Relaxed surfaces of ScNi3H (Pm-3m)

Miller indices refer to the conventional cell with roughly a = 3.7 Å. A slab's termination, or an adsorbate's site, needn't be the most stable one. Unless it was free, the lattice is the bulk crystal's, which may come from another functional.

A (111) slab (12 H, 36 Ni and 12 Sc atoms), relaxed in PBEsol:
60
Lattice="5.2279 0 0 0 9.055 0 0 0 27.7057" pbc="T T F"
H 0 0.001 7.758
H 2.614 1.512 7.858
H 0 6.029 7.889
Sc 0 3.039 8.401
Sc 2.614 7.525 8.408
Ni 1.295 0.745 8.598
Ni 3.933 0.745 8.598
Ni 2.614 3.036 8.612
Ni 1.328 5.272 8.617
Ni 3.9 5.272 8.617
Ni 0 7.564 8.603
Ni 1.29 2.268 10.635
Ni 3.937 2.268 10.635
Ni 0 4.512 10.64
Ni 1.318 6.802 10.635
Ni 3.91 6.802 10.635
Ni 2.614 9.039 10.631
Sc 0 0.001 10.705
Sc 2.614 4.526 10.704
H 0 3.019 11.635
H 2.614 7.546 11.637
Sc 2.614 1.51 12.732
Sc 0 6.036 12.738
Ni 0 1.525 12.813
Ni 1.292 3.764 12.816
Ni 3.936 3.764 12.816
Ni 2.614 6.053 12.815
Ni 1.32 8.293 12.812
Ni 3.908 8.293 12.812
H 2.614 4.532 13.854
H 0 9.051 13.852
Ni 1.322 0.763 14.89
Ni 3.906 0.763 14.89
Ni 2.614 3.002 14.893
Ni 1.294 5.289 14.894
Ni 3.934 5.289 14.894
Ni 0 7.529 14.891
Sc 0 3.018 14.974
Sc 2.614 7.546 14.968
H 2.614 1.508 16.071
H 0 6.036 16.069
Sc 0 0.001 17.002
Sc 2.614 4.527 17.001
Ni 2.614 0.015 17.066
Ni 1.324 2.26 17.071
Ni 3.904 2.26 17.071
Ni 0 4.544 17.075
Ni 1.296 6.78 17.07
Ni 3.931 6.78 17.07
Ni 0 1.492 19.093
Ni 1.319 3.783 19.108
Ni 3.909 3.783 19.108
Ni 2.614 6.019 19.103
Ni 1.286 8.31 19.089
Ni 3.942 8.31 19.089
Sc 2.614 1.489 19.305
Sc 0 6.057 19.298
H 0 3.015 19.847
H 2.614 7.553 19.817
H 2.614 4.527 19.948

A (111) slab (6 H, 18 Ni and 6 Sc atoms), relaxed in PBEsol with the first 10 atoms held:
30
Lattice="5.2279 0 0 2.614 4.5275 0 0 0 26.6386" pbc="T T F"
H 2.614 1.509 11.719
Ni 1.307 0.755 12.786
Ni 3.921 0.755 12.786
Ni 2.614 3.018 12.786
Sc 5.228 3.018 12.786
H 0 0 13.853
Sc 2.614 1.509 14.92
Ni 5.228 1.509 14.92
Ni 3.921 3.773 14.92
Ni 6.535 3.773 14.92
H 0 0 7.77
H 5.228 3.018 7.823
Sc 2.614 1.509 8.435
Ni 5.228 1.505 8.592
Ni 3.917 3.775 8.592
Ni 6.539 3.775 8.592
Ni 2.614 0.013 10.643
Ni 1.318 2.257 10.643
Ni 3.91 2.257 10.643
Sc 0 0 10.678
H 5.228 3.018 16.108
Sc 0 0 17.025
Ni 3.925 2.266 17.063
Ni 6.531 2.266 17.063
Ni 5.228 4.523 17.063
Ni 1.287 0.743 19.098
Ni 3.941 0.743 19.098
Ni 2.614 3.042 19.098
Sc 5.228 3.018 19.307
H 2.614 1.509 19.803
